Relaxed structures from a DFT study of Ni on Al's site in In3AlAs4 (P-43m)

They can include metastable forms and reference structures, such as a clean host or a free molecule. Learned potentials proposed many of the starting structures, and made any amorphous part.

A periodic cell (Al5As24In18Ni, charge -1, atomic moments summing to 1.6 μB), relaxed in r2SCAN+rVV10:
48
Lattice="-5.9727 -5.9727 5.9727 -5.9727 5.9727 5.9727 -5.9727 0 -11.9455" pbc="T T T"
As -7.409 1.435 -7.408
In -9.005 -3.041 -5.951
Al -5.979 0.008 -5.972
In -8.97 3.026 -6.018
As -10.619 -4.646 -4.644
As -7.426 -1.436 -4.559
As -10.52 1.47 -4.551
As -4.532 1.432 -4.529
In -11.919 -3.038 -3.036
In -5.979 -2.967 -2.985
In -8.971 0.016 -3
In -11.982 3.042 -3.016
In -2.949 0.034 -2.944
As -10.527 -1.435 -1.451
As -13.377 1.445 -1.454
As -4.546 -1.417 -1.426
As -16.491 -1.336 -1.418
As -7.401 1.434 -1.432
As -10.516 4.557 -1.433
In -8.962 -2.972 -0.002
Al -11.951 0.013 -0.018
Al -5.971 0.008 0.018
In -8.959 2.999 -0.002
As -13.376 -1.416 1.424
As -1.423 -1.321 1.411
As -10.516 1.436 1.43
As -4.543 1.441 1.447
As -7.404 4.558 1.434
As -7.396 -1.441 1.454
In -14.972 0.033 2.942
In -11.941 -2.966 2.983
In -5.999 -3.041 3.037
In -8.95 0.016 2.998
In -3.012 -0.033 3.011
In -5.936 3.035 3.007
As -13.39 1.433 4.527
As -7.4 1.47 4.549
As -7.309 -4.644 4.648
As -10.499 -1.431 4.558
As -4.567 -1.44 4.567
In -8.921 -3.036 5.946
Al -11.943 0.013 5.973
Al -5.975 0.018 5.973
In -8.943 3.033 6.014
Ni -5.968 5.849 5.963
As -7.381 -1.443 7.378
As -10.507 1.439 7.407
In -8.934 -0.035 8.931

A periodic cell (Al5As24In18Ni, charge +1, atomic moments summing to 1.5 μB), relaxed in r2SCAN+rVV10:
48
Lattice="-5.9727 -5.9727 5.9727 -5.9727 5.9727 5.9727 -5.9727 0 -11.9455" pbc="T T T"
As -7.438 1.448 -7.39
In -8.975 -3.045 -5.989
Al -6.003 0.003 -5.964
In -8.982 3.052 -5.968
As -10.585 -4.68 -4.609
As -7.439 -1.454 -4.555
As -10.519 1.459 -4.557
As -4.555 1.439 -4.549
In -11.949 -3.045 -3.012
In -5.974 -2.979 -2.996
In -8.961 0.01 -2.996
In -3.006 0.001 -3.001
In -11.917 3.05 -3.013
As -10.517 -1.452 -1.466
As -13.363 1.443 -1.475
As -4.563 -1.408 -1.428
As -7.401 1.427 -1.43
As -10.516 4.573 -1.416
In -8.962 -2.981 -0.004
Al -11.931 0.005 -0.028
Al -5.99 0.003 0.028
Ni -0.005 -0.003 0.002
In -8.958 2.982 -0.003
As -13.356 -1.41 1.424
As -1.373 -1.288 1.371
As -10.513 1.429 1.428
As -7.401 4.573 1.416
As -7.404 -1.456 1.463
As -4.563 1.444 1.47
In -11.942 -2.977 2.992
In -5.971 -3.045 3.006
In -14.911 -0.002 2.994
In -8.957 0.009 2.993
In -3.009 -0.006 3.008
In -5.993 3.049 3.007
As -13.367 1.441 4.543
As -7.342 -4.678 4.614
As -4.565 -1.463 4.559
As -10.482 -1.448 4.554
As -7.397 1.459 4.554
In -8.945 -3.045 5.98
Al -11.919 0.007 5.959
Al -5.975 0.01 5.975
In -8.932 3.053 5.957
As -7.387 -1.463 7.386
As -10.481 1.447 7.394
In -8.94 -0.017 8.935
As -10.585 -1.289 10.586

A periodic cell (Al5As24In18Ni, charge +1, atomic moments summing to 2.8 μB), relaxed in r2SCAN+rVV10:
48
Lattice="-5.9727 -5.9727 5.9727 -5.9727 5.9727 5.9727 -5.9727 0 -11.9455" pbc="T T T"
As -7.326 -1.337 -10.588
As -10.509 -1.427 -7.403
As -7.403 1.437 -7.407
In -8.975 -3.005 -5.961
Al -5.978 -0.001 -5.959
In -8.984 2.996 -5.996
As -10.596 -4.608 -4.627
As -10.52 1.433 -4.553
As -7.408 -1.437 -4.535
As -4.529 1.428 -4.534
In -11.94 -3.008 -3.017
In -5.966 -2.985 -2.972
In -14.941 -0.013 -2.965
In -8.966 0.005 -2.994
In -2.955 0.023 -2.957
In -11.946 3 -3.012
As -10.519 -1.437 -1.443
As -4.534 -1.411 -1.412
As -13.377 1.449 -1.44
As -7.402 1.434 -1.437
As -10.52 4.561 -1.433
In -8.96 -2.986 -0.005
Al -11.94 0.007 -0.012
Al -5.982 0.008 0.013
Ni -0.005 -0.003 0.003
In -8.96 2.975 -0.003
As -13.384 -1.415 1.412
As -7.402 -1.44 1.44
As -10.515 1.433 1.434
As -4.544 1.45 1.439
As -7.402 4.559 1.43
In -11.95 -2.986 2.968
In -5.98 -3.008 3.015
In -14.965 0.021 2.95
In -8.954 0.004 2.993
In -2.98 -0.014 2.962
In -5.969 3.007 3.009
As -10.511 -1.435 4.536
As -13.389 1.426 4.526
As -7.395 1.434 4.549
As -7.324 -4.609 4.625
In -8.944 -3.007 5.957
Al -11.945 -0.001 5.959
Al -5.973 -0.004 5.973
In -8.939 2.99 5.987
As -7.413 -1.425 7.402
As -10.519 1.436 7.407
As -10.6 -1.328 10.593

A periodic cell (Al5As24In18Ni, charge +3), relaxed in r2SCAN+rVV10:
48
Lattice="-5.9727 -5.9727 5.9727 -5.9727 5.9727 5.9727 -5.9727 0 -11.9455" pbc="T T T"
In -8.95 0.019 -8.946
As -7.406 1.45 -7.396
In -8.964 -3.004 -5.985
Al -5.996 -0.002 -5.952
In -8.987 3.022 -5.956
As -10.62 -4.681 -4.654
As -7.429 -1.442 -4.533
As -10.514 1.438 -4.548
As -4.543 1.432 -4.544
In -11.955 -3.01 -3.009
In -8.938 0.016 -2.963
In -3.003 -0.013 -2.988
In -11.915 3.024 -3.016
In -5.975 2.983 -2.989
As -10.502 -1.452 -1.457
As -13.385 1.447 -1.458
As -4.562 -1.406 -1.413
As -7.385 1.439 -1.411
As -10.53 4.576 -1.427
As -16.598 -1.289 -1.314
In -8.96 -2.994 -0.001
Al -11.937 0.001 -0.043
Al -5.985 0.006 0.044
Ni -0.007 0.001 0.007
In -8.963 2.986 -0.004
As -1.341 -1.295 1.319
As -13.362 -1.411 1.409
As -10.527 1.433 1.413
As -7.395 4.576 1.424
As -7.411 -1.455 1.454
As -4.536 1.449 1.461
In -5.961 -3.012 3.001
In -14.916 -0.018 2.984
In -8.975 0.008 2.963
In -11.943 2.981 2.983
In -6.009 3.022 3.006
As -4.547 -1.451 4.545
As -10.49 -1.446 4.529
As -13.377 1.431 4.538
As -7.404 1.437 4.546
As -7.299 -4.678 4.651
Al -11.921 -0.007 5.948
In -8.938 3.018 5.946
In -8.951 -3.009 5.98
Al -5.972 0.003 5.973
As -7.402 -1.447 7.398
As -10.513 1.441 7.398
In -8.966 0.014 8.948

A periodic cell (Al5As24In18Ni, charge +3, atomic moments summing to 2.6 μB), relaxed in r2SCAN+rVV10:
48
Lattice="-5.9727 -5.9727 5.9727 -5.9727 5.9727 5.9727 -5.9727 0 -11.9455" pbc="T T T"
As -7.326 -1.262 -10.572
As -7.43 1.443 -7.387
In -8.962 -3.051 -5.984
Al -6 0.005 -5.953
In -8.978 3.041 -5.967
As -10.602 -4.69 -4.626
As -7.436 -1.449 -4.553
As -10.528 1.457 -4.568
As -4.558 1.437 -4.545
In -11.946 -3.055 -3.012
In -5.966 -2.98 -2.996
In -8.973 0.018 -3.002
In -3.003 0.019 -2.984
In -11.912 3.032 -3.005
As -10.516 -1.454 -1.471
As -13.362 1.429 -1.468
As -4.569 -1.394 -1.411
As -7.408 1.432 -1.431
As -10.521 4.59 -1.416
In -8.963 -2.995 -0.009
Al -11.909 0.004 -0.027
Al -6.01 0.006 0.03
In -8.959 2.986 -0.003
As -13.344 -1.401 1.413
As -10.507 1.434 1.428
As -7.394 4.598 1.416
As -7.406 -1.459 1.464
As -4.569 1.44 1.468
In -5.973 -3.053 3.005
In -11.947 -2.982 2.993
In -14.917 0.007 2.978
In -8.948 0.017 2.996
In -3.018 -0.017 3.017
In -5.998 3.043 3.001
As -13.365 1.44 4.531
As -7.323 -4.681 4.638
As -4.57 -1.469 4.569
As -10.486 -1.44 4.553
As -7.386 1.46 4.562
Al -11.922 0.016 5.944
In -8.967 -3.05 5.975
Al -5.972 0.01 5.971
In -8.934 3.038 5.957
Ni -5.978 5.957 5.976
As -7.378 -1.463 7.374
As -10.489 1.443 7.391
In -8.938 -0.032 8.925
As -10.598 -1.267 10.594

A periodic cell (Al5As24In18Ni, charge -3), relaxed in r2SCAN+rVV10:
48
Lattice="-5.9727 -5.9727 5.9727 -5.9727 5.9727 5.9727 -5.9727 0 -11.9455" pbc="T T T"
As -10.515 -1.435 -7.39
As -7.399 1.412 -7.442
As -10.637 4.662 -7.265
In -8.995 3.012 -6.083
Ni -11.93 -5.959 -5.965
Al -11.938 -0.001 -5.96
Al -5.958 0.02 -6.002
In -9.017 -3.019 -5.884
As -13.233 4.66 -4.667
As -10.628 -4.653 -4.649
As -13.363 -1.441 -4.537
As -7.386 -1.404 -4.545
As -4.533 1.446 -4.547
As -10.525 1.476 -4.54
In -11.868 -3.028 -3.031
In -8.97 0.03 -3.002
In -12.061 3.02 -3.007
In -5.962 -2.942 -2.948
In -14.976 -0.109 -2.926
In -2.917 0.097 -2.94
As -10.513 4.542 -1.457
As -10.533 -1.39 -1.419
As -4.482 -1.417 -1.412
As -13.413 1.423 -1.405
As -7.391 1.448 -1.432
In -8.955 -2.934 0.007
Al -11.974 0.024 0.026
Al -5.929 0.022 -0.008
In -8.948 3.022 0.008
As -13.419 -1.42 1.427
As -7.376 -1.389 1.433
As -4.489 1.424 1.419
As -10.516 1.457 1.447
As -7.381 4.537 1.474
In -2.936 -0.116 2.927
In -14.981 0.101 2.947
In -6.043 -3.02 3.05
In -11.945 -2.945 2.968
In -8.939 0.036 3.01
In -5.84 3.014 3.031
As -10.518 -1.402 4.558
As -13.372 1.447 4.566
As -7.38 1.47 4.557
As -7.27 -4.658 4.665
In -8.885 -3.021 5.894
Al -11.943 0.022 6.018
In -8.905 3.013 6.091
As -10.509 1.424 7.454

A periodic cell (Al5As24In18Ni, charge -2, atomic moments summing to 0.9 μB), relaxed in r2SCAN+rVV10:
48
Lattice="-5.9727 -5.9727 5.9727 -5.9727 5.9727 5.9727 -5.9727 0 -11.9455" pbc="T T T"
As -7.325 -1.292 -10.587
As -10.535 -1.458 -7.379
As -7.432 1.437 -7.416
Al -11.944 0.006 -5.97
Al -5.993 0.016 -5.995
In -8.993 3.054 -6.041
In -9.008 -3.06 -5.926
As -10.585 -4.667 -4.599
As -13.351 -1.46 -4.563
As -7.418 -1.431 -4.559
As -4.559 1.449 -4.561
As -10.524 1.477 -4.554
In -11.897 -3.05 -3.028
In -5.971 -2.954 -2.975
In -14.927 -0.081 -2.977
In -8.975 0.024 -3.012
In -2.967 0.068 -2.984
In -12.006 3.054 -3.023
As -13.377 1.437 -1.451
As -10.529 -1.415 -1.444
As -4.527 -1.405 -1.432
As -7.401 1.437 -1.437
As -10.514 4.557 -1.434
In -8.96 -2.948 0.003
Ni -17.908 0.003 -0.002
Al -11.955 0.021 -0.002
Al -5.96 0.014 0.009
In -8.957 3.003 -0.001
As -13.388 -1.405 1.432
As -10.511 1.44 1.442
As -4.535 1.432 1.448
As -7.399 4.554 1.437
As -7.385 -1.423 1.455
In -6.011 -3.057 3.034
In -11.944 -2.954 2.979
In -2.985 -0.079 2.979
In -8.939 0.023 3.016
In -14.942 0.07 2.986
In -5.9 3.047 3.016
As -7.332 -4.67 4.611
As -10.5 -1.426 4.564
As -13.356 1.453 4.569
As -7.386 1.476 4.554
In -8.908 -3.057 5.924
Al -11.924 0.02 6
In -8.914 3.058 6.035
As -10.473 1.441 7.415
As -10.586 -1.303 10.584

A periodic cell (Al5As24In18Ni, charge +2, atomic moments summing to 0.7 μB), relaxed in r2SCAN+rVV10:
48
Lattice="-5.9727 -5.9727 5.9727 -5.9727 5.9727 5.9727 -5.9727 0 -11.9455" pbc="T T T"
In -8.989 -0.009 -8.925
As -7.429 1.449 -7.402
In -8.971 -3.035 -5.987
Al -6.006 0.008 -5.963
In -8.982 3.037 -5.976
As -10.62 -4.686 -4.658
As -7.439 -1.446 -4.55
As -10.516 1.457 -4.558
As -4.544 1.435 -4.545
In -11.949 -3.043 -3.023
In -5.976 -2.976 -2.988
In -8.954 0.014 -2.978
In -3.003 -0.011 -2.988
In -11.924 3.039 -3.025
As -10.519 -1.454 -1.464
As -13.378 1.448 -1.482
As -4.558 -1.408 -1.411
As -16.551 -1.264 -1.355
As -7.389 1.433 -1.422
As -10.529 4.576 -1.427
In -8.962 -2.981 -0.005
Al -11.94 0.015 -0.044
Al -5.981 0.011 0.045
In -8.959 2.988 -0.004
As -13.361 -1.408 1.407
As -1.377 -1.259 1.364
As -10.525 1.435 1.422
As -7.388 4.577 1.427
As -7.402 -1.46 1.463
As -4.548 1.451 1.476
In -11.943 -2.975 2.985
In -5.967 -3.043 3.017
In -14.917 -0.016 2.982
In -8.966 0.01 2.976
In -5.993 3.037 3.018
As -10.484 -1.444 4.548
As -13.379 1.434 4.538
As -4.567 -1.463 4.566
As -7.401 1.455 4.555
As -7.307 -4.685 4.662
In -8.948 -3.036 5.979
Al -11.914 0.011 5.959
Al -5.975 0.007 5.975
In -8.928 3.039 5.969
Ni -5.975 5.932 5.973
As -7.384 -1.463 7.381
As -10.488 1.447 7.404
In -8.934 -0.02 8.922

A periodic cell (Al5As24In18Ni, charge +2, atomic moments summing to 2.1 μB), relaxed in r2SCAN+rVV10:
48
Lattice="-5.9727 -5.9727 5.9727 -5.9727 5.9727 5.9727 -5.9727 0 -11.9455" pbc="T T T"
As -7.337 -1.27 -10.575
As -7.433 1.444 -7.39
In -8.97 -3.043 -5.982
Al -5.997 0 -5.954
In -8.98 3.038 -5.971
As -10.595 -4.676 -4.62
As -10.526 1.457 -4.563
As -7.434 -1.453 -4.547
As -4.548 1.436 -4.545
In -11.948 -3.046 -3.012
In -5.971 -2.986 -2.986
In -14.904 -0.022 -3.008
In -8.97 0.011 -3.005
In -2.994 0.011 -2.989
In -11.914 3.037 -3.01
As -10.518 -1.451 -1.466
As -13.36 1.446 -1.469
As -4.558 -1.401 -1.421
As -7.405 1.427 -1.439
As -10.516 4.577 -1.416
In -8.962 -2.984 -0.005
Al -11.921 0.008 -0.022
Al -5.999 0.005 0.024
In -8.956 2.971 -0.004
As -13.361 -1.402 1.419
As -10.506 1.43 1.436
As -7.402 4.579 1.416
As -7.406 -1.456 1.462
As -4.565 1.448 1.464
In -11.944 -2.984 2.981
In -5.973 -3.045 3.008
In -14.927 0.008 2.982
In -8.946 0.012 3.004
In -3.018 -0.011 3.005
In -5.997 3.04 3.004
As -10.486 -1.447 4.548
As -13.375 1.437 4.537
As -7.334 -4.674 4.624
As -4.564 -1.461 4.563
As -7.388 1.459 4.562
Al -11.926 0.005 5.95
In -8.95 -3.044 5.973
Al -5.974 0.007 5.975
In -8.937 3.039 5.961
Ni -5.978 5.966 5.974
As -7.387 -1.459 7.381
As -10.487 1.443 7.395
As -10.59 -1.272 10.588

A periodic cell (Al5As24In18Ni, charge +2, atomic moments summing to 3.3 μB), relaxed in r2SCAN+rVV10:
48
Lattice="-5.9727 -5.9727 5.9727 -5.9727 5.9727 5.9727 -5.9727 0 -11.9455" pbc="T T T"
As -7.315 -1.334 -10.593
In -8.947 -0.019 -8.968
As -10.517 -1.43 -7.398
As -7.399 1.437 -7.403
In -8.972 -3.015 -5.959
Al -5.973 0.005 -5.96
In -8.975 3.003 -5.99
As -10.607 -4.619 -4.63
As -10.519 1.435 -4.559
As -7.406 -1.432 -4.546
As -4.533 1.427 -4.532
In -11.935 -3.012 -3.015
In -5.966 -2.984 -2.981
In -8.965 0.01 -2.992
In -2.966 0.026 -2.951
In -11.946 2.993 -3.006
In -5.976 2.984 -2.994
As -10.514 -1.436 -1.446
As -4.545 -1.408 -1.407
As -13.378 1.428 -1.436
As -7.404 1.435 -1.428
As -10.527 4.567 -1.437
In -8.96 -2.996 -0.005
Al -11.929 -0.002 -0.01
Al -5.992 0.003 0.017
Ni -0.006 -0.004 0.006
In -8.962 2.992 -0.004
As -13.37 -1.416 1.414
As -7.404 -1.441 1.444
As -10.514 1.437 1.427
As -4.548 1.439 1.441
As -7.393 4.572 1.431
In -14.956 0.019 2.948
In -5.979 -3.012 3.011
In -8.957 0.01 2.986
In -5.97 3.01 3.006
As -10.513 -1.426 4.544
As -13.387 1.43 4.521
As -7.397 1.438 4.55
As -7.308 -4.613 4.635
In -8.958 -3.015 5.955
Al -11.95 0.011 5.952
Al -5.97 0.007 5.965
In -8.945 2.995 5.984
As -7.398 -1.424 7.395
As -10.523 1.435 7.401
In -8.982 -0.025 8.961
As -10.61 -1.326 10.606

A periodic cell (Al11As48In36Ni, charge +1, atomic moments summing to 1.5 μB), relaxed in r2SCAN+rVV10:
96
Lattice="5.9727 11.9455 5.9727 5.9727 5.9727 -11.9455 -5.9727 11.9455 -5.9727" pbc="T T T"
As 1.343 19.264 -16.569
In 2.958 17.938 -14.955
In 2.982 11.956 -14.931
As 4.546 13.365 -13.368
As 1.426 16.485 -13.382
As 4.539 19.333 -13.375
As 4.545 25.322 -13.369
Al -0.004 11.949 -11.937
Al 5.974 11.937 -11.938
In 2.987 14.93 -11.948
Al 0.005 17.906 -11.942
Al 5.974 17.909 -11.938
In 2.99 20.898 -11.947
Al 5.97 23.888 -11.941
Ni 5.978 29.829 -11.93
As 4.544 10.506 -10.514
As 1.426 13.374 -10.512
As 7.397 13.376 -10.517
As -1.434 16.485 -10.506
As 4.536 16.489 -10.512
As 1.423 19.346 -10.519
As 7.404 19.346 -10.509
As 4.538 22.463 -10.514
As 7.394 25.323 -10.517
In 3.006 5.985 -8.979
In 5.989 8.941 -8.98
In 0 8.965 -8.957
In 2.986 11.945 -8.956
In 8.956 11.956 -8.956
In 5.973 14.934 -8.959
In 2.982 17.923 -8.956
In 5.971 20.905 -8.957
In 2.979 23.891 -8.962
In 5.956 26.902 -8.979
In -3.013 11.957 -8.931
In -0.005 14.932 -8.946
In 8.983 17.945 -8.929
As 4.557 7.391 -7.404
As 1.432 10.513 -7.401
As 7.406 10.505 -7.412
As -1.437 13.364 -7.382
As 4.552 13.369 -7.403
As 1.427 16.491 -7.395
As 7.405 16.495 -7.404
As 4.544 19.346 -7.397
As 1.422 22.458 -7.404
As 7.405 22.456 -7.396
As 4.532 25.322 -7.402
As 10.608 19.25 -7.303
In 2.983 2.993 -5.964
Al 0.002 5.976 -5.971
In 2.993 8.96 -5.973
Al -0.002 11.933 -5.962
Al 5.977 11.936 -5.979
In -3.012 14.913 -5.95
In 2.983 14.922 -5.973
In 8.974 14.954 -5.968
Al -0.012 17.908 -5.962
Al 5.969 17.911 -5.97
In 2.979 20.9 -5.974
In 8.986 20.888 -5.99
As 7.403 13.38 -4.551
As 10.573 16.547 -4.612
As 7.406 19.346 -4.555
As 1.429 7.401 -4.542
As -1.442 10.512 -4.541
As 4.545 10.518 -4.54
As 1.422 13.373 -4.545
As -1.445 16.478 -4.532
As 4.536 16.486 -4.544
As 1.418 19.352 -4.536
As 4.52 22.462 -4.529
In 2.984 5.972 -2.98
In 5.967 8.949 -2.985
In -0.007 8.957 -2.98
In 2.983 11.95 -2.985
In -0.006 14.925 -2.977
In 5.965 14.927 -2.988
In 2.978 17.919 -2.986
In 0.001 20.927 -2.965
As 1.426 4.533 -1.422
As 4.538 7.396 -1.416
As 1.428 10.517 -1.432
As 4.543 13.373 -1.424
As 1.425 16.49 -1.429
As 7.409 16.486 -1.445
As 4.537 19.349 -1.433
As 1.351 22.522 -1.362
In 2.982 8.962 0.005
Al 5.969 11.938 0.001
In 2.982 14.932 0.003
In 2.96 20.929 -0.011
As 4.537 10.523 1.439
As 7.383 13.373 1.441
As 4.544 16.482 1.438
In 5.95 14.916 3.02

A periodic cell (Al11As48In36Ni, charge -1, atomic moments summing to 1.6 μB), relaxed in r2SCAN+rVV10:
96
Lattice="5.9727 11.9455 5.9727 5.9727 5.9727 -11.9455 -5.9727 11.9455 -5.9727" pbc="T T T"
As 1.433 16.486 -13.376
As 4.547 25.335 -13.369
Al -0.001 17.911 -11.954
In 2.985 20.908 -11.95
Al -0.016 11.949 -11.933
In 2.983 14.93 -11.947
As 4.55 10.495 -10.521
As 1.428 13.37 -10.508
As 7.4 13.37 -10.516
As -1.428 16.486 -10.515
As 4.547 16.486 -10.513
As 1.425 19.345 -10.52
As 4.541 22.469 -10.521
As 7.402 25.329 -10.513
In 6.011 8.906 -9.005
In 2.995 11.929 -8.965
In 2.987 17.922 -8.959
In 5.968 20.91 -8.961
In 2.982 23.897 -8.956
In 5.945 26.893 -8.97
In -0.01 14.925 -8.949
In 5.987 14.936 -8.949
In 8.965 17.963 -8.949
As 4.549 7.395 -7.416
As 1.429 10.513 -7.4
As 7.395 10.505 -7.419
As -1.443 13.368 -7.394
As 4.545 13.371 -7.404
As 1.427 16.493 -7.396
As 7.421 16.494 -7.396
As 4.546 19.346 -7.395
As 10.521 19.349 -7.384
As 1.425 22.465 -7.396
As 7.379 22.482 -7.401
As 4.538 25.321 -7.393
Al 0.015 5.971 -5.986
In 2.996 8.951 -5.981
Al -0.008 11.938 -5.972
Al 5.982 11.942 -5.98
In 2.988 14.93 -5.971
Al -0.007 17.915 -5.962
Al 5.988 17.917 -5.971
In 2.984 20.903 -5.966
In 8.953 20.906 -6.009
In -3.031 14.879 -5.931
In 9.009 14.977 -5.933
As -4.613 13.256 -4.612
As 7.412 13.383 -4.556
As 10.633 16.547 -4.603
As 1.437 7.396 -4.543
As -1.428 10.513 -4.537
As 4.548 10.52 -4.546
As 1.424 13.372 -4.545
As -1.446 16.478 -4.549
As 4.549 16.491 -4.547
As 7.42 19.342 -4.544
As 1.416 19.356 -4.532
As 4.529 22.465 -4.529
In 2.98 5.956 -2.975
In 0 8.956 -2.987
In 5.972 8.958 -2.984
In 2.987 11.949 -2.984
In -3.009 11.971 -3.009
In -0.005 14.936 -2.985
In 5.979 14.929 -2.987
In -2.979 17.926 -2.978
In 2.989 17.923 -2.99
In 9.01 17.877 -3.032
In 5.98 20.897 -2.996
In 0.04 20.948 -2.934
In 2.943 23.849 -2.934
As 1.424 4.521 -1.42
As -1.426 7.395 -1.425
As 4.541 7.399 -1.425
As 1.434 10.513 -1.423
As -1.433 13.37 -1.432
As 4.55 13.372 -1.424
As 1.425 16.496 -1.429
As 7.418 16.491 -1.443
As 4.557 19.341 -1.434
As 1.385 22.505 -1.311
Al 0.001 5.957 0.002
In 2.998 8.964 0.018
Al -0.005 11.944 -0.004
Al 5.974 11.944 0.019
In 2.986 14.937 -0.002
In 8.948 14.923 0.01
Al 0.002 17.931 0.003
In 2.987 20.909 -0.02
As 1.415 13.378 1.416
As 4.547 16.505 1.412
As 4.549 10.523 1.454
As 7.399 13.368 1.453
In 5.931 14.927 2.992
In 2.98 17.923 2.98
Ni 5.918 11.984 5.899

A periodic cell (Al11As48In36Ni, charge -2, atomic moments summing to 0.9 μB), relaxed in r2SCAN+rVV10:
96
Lattice="5.9727 11.9455 5.9727 5.9727 5.9727 -11.9455 -5.9727 11.9455 -5.9727" pbc="T T T"
As 1.346 19.252 -16.531
In 2.955 17.963 -14.96
In 2.999 23.888 -14.915
As 4.54 13.352 -13.374
As 1.426 16.476 -13.392
As 4.548 19.331 -13.366
In 2.97 14.918 -11.959
Al -0.005 17.895 -11.963
Al 5.969 11.912 -11.943
Al 5.971 17.907 -11.944
In 2.989 20.9 -11.947
As 4.546 10.478 -10.522
As 1.423 13.354 -10.513
As 7.399 13.353 -10.516
As -1.433 16.47 -10.518
As 4.543 16.466 -10.521
As 1.424 19.329 -10.524
As 7.392 19.332 -10.524
As 4.545 22.461 -10.517
In 6.038 8.924 -8.984
In 2.993 11.909 -8.972
In -0.026 14.894 -8.951
In 2.988 17.905 -8.962
In -0.002 20.887 -8.956
In 5.976 20.9 -8.963
In 2.982 23.888 -8.952
In 8.941 23.885 -8.974
In 5.918 26.909 -9.007
In 5.986 14.922 -8.947
As 4.551 7.387 -7.423
As 1.423 10.498 -7.401
As 7.396 10.521 -7.386
As -1.463 13.351 -7.389
As 4.541 13.352 -7.403
As 1.425 16.462 -7.412
As 7.422 16.477 -7.403
As 4.551 19.331 -7.4
As 1.424 22.45 -7.394
As 7.387 22.463 -7.396
As 4.544 25.319 -7.4
As 10.564 19.249 -7.32
In 2.99 8.926 -5.988
Al -0.023 11.921 -5.973
Al 5.975 11.939 -5.957
Ni -5.946 11.972 -5.996
In 2.987 14.914 -5.971
Al 0.004 17.893 -5.977
Al 5.997 17.902 -5.974
In 2.993 20.891 -5.965
In 8.988 20.867 -6.044
Al 5.956 23.879 -5.971
In -3.037 14.873 -5.9
In 9.01 14.966 -5.922
As 10.628 16.567 -4.654
As 1.427 19.321 -4.558
As 7.425 19.336 -4.555
As 1.428 7.382 -4.539
As -1.455 10.501 -4.546
As 4.536 10.499 -4.544
As 1.417 13.356 -4.546
As 7.406 13.375 -4.545
As -1.433 16.478 -4.549
As 4.552 16.476 -4.549
As 4.533 22.459 -4.528
In 9.021 17.859 -3.052
In 2.969 5.933 -2.974
In -0.02 8.949 -2.998
In 2.981 11.935 -2.98
In -0.006 14.926 -2.981
In 5.982 14.924 -2.975
In 2.995 17.911 -2.991
In 0.063 20.916 -2.959
In 5.978 20.874 -3.002
In 2.92 23.812 -2.925
As 1.417 4.5 -1.418
As 4.537 7.378 -1.428
As 1.423 10.495 -1.426
As 4.546 13.36 -1.421
As 1.428 16.487 -1.427
As 7.425 16.488 -1.44
As 4.561 19.322 -1.427
As -1.424 19.355 -1.429
As 1.331 22.489 -1.332
In 2.959 20.915 -0.066
In 2.995 8.951 0.017
Al 5.969 11.928 0.026
In 2.983 14.926 0.007
In 8.939 14.902 0.01
Al 0.001 17.929 0.001
Al 5.984 17.893 -0.006
As 4.551 16.479 1.431
As 1.429 19.357 1.425
As 4.544 10.502 1.452
As 7.39 13.357 1.459
In 3.015 11.995 3.014
In 5.897 14.873 3.034

A periodic cell (Al11As48In36Ni, atomic moments summing to 2.2 μB), relaxed in r2SCAN+rVV10:
96
Lattice="5.9727 11.9455 5.9727 5.9727 5.9727 -11.9455 -5.9727 11.9455 -5.9727" pbc="T T T"
Ni 0.002 17.915 -17.914
As 1.423 16.491 -13.38
In 2.984 14.933 -11.952
Al 0.001 11.944 -11.944
Al -0.001 17.917 -11.949
In 2.988 20.903 -11.947
As 4.546 10.512 -10.52
As 1.427 13.376 -10.518
As -1.43 16.489 -10.518
As 4.542 16.49 -10.517
As 1.426 19.346 -10.518
As 7.407 19.343 -10.509
As 4.544 22.463 -10.516
In 5.985 8.934 -8.985
In 2.987 11.943 -8.963
In -0.006 14.931 -8.957
In 5.977 14.935 -8.959
In 2.983 17.918 -8.958
In 5.974 20.905 -8.958
In 2.984 23.891 -8.958
In 5.956 26.901 -8.983
As 4.546 7.397 -7.409
As 1.428 10.516 -7.403
As 7.4 10.506 -7.412
As -1.437 13.37 -7.399
As 4.546 13.373 -7.405
As 1.423 16.49 -7.397
As 7.406 16.493 -7.398
As 4.543 19.345 -7.401
As 1.427 22.459 -7.4
As 7.41 22.456 -7.399
As 4.548 25.323 -7.408
As 10.584 19.276 -7.331
Al 0 5.97 -5.97
In 2.988 8.957 -5.979
Al -0.003 11.944 -5.974
Al 5.978 11.944 -5.98
In -3.011 14.907 -5.96
In 2.986 14.929 -5.974
In 8.981 14.956 -5.959
Al -0.008 17.917 -5.967
Al 5.974 17.917 -5.971
In 2.985 20.901 -5.97
In 8.983 20.88 -5.985
As 4.548 10.518 -4.55
As -4.61 13.304 -4.61
As 10.581 16.556 -4.61
As 1.427 7.402 -4.545
As -1.435 10.519 -4.55
As 1.426 13.373 -4.545
As 7.409 13.379 -4.55
As -1.44 16.48 -4.545
As 4.545 16.487 -4.545
As 7.406 19.344 -4.546
As 1.421 19.352 -4.534
As 4.536 22.464 -4.537
In 2.983 5.97 -2.985
In -0.007 8.961 -2.989
In 5.971 8.957 -2.987
In 2.987 11.945 -2.99
In -3.01 11.956 -3.01
In -0.002 14.931 -2.985
In 5.973 14.929 -2.987
In 2.987 17.919 -2.987
In 8.979 17.903 -3.009
In 0.013 20.93 -2.962
In 5.974 20.901 -2.988
In 2.962 23.877 -2.964
As 1.426 4.539 -1.426
As -1.429 7.399 -1.428
As 4.541 7.401 -1.426
As 1.428 10.516 -1.43
As -1.435 13.368 -1.434
As 4.543 13.372 -1.428
As 1.429 16.49 -1.428
As 7.407 16.491 -1.434
As -1.426 19.356 -1.425
As 4.537 19.351 -1.423
As 1.362 22.529 -1.36
Al 0.001 5.969 0.001
In 2.986 8.961 0.005
Al 0 11.941 0.001
Al 5.974 11.944 0.002
In 2.986 14.931 0.002
In 8.957 14.928 0.002
Al -0.001 17.919 -0.001
In 2.962 20.927 -0.015
As 1.428 7.401 1.43
As 4.547 10.52 1.434
As 7.398 13.371 1.435
As 4.546 16.481 1.439
As 1.423 19.353 1.424
In 2.989 5.976 2.989
In 3.01 11.958 3.011
In 5.959 14.907 3.013
In 2.982 17.924 2.983
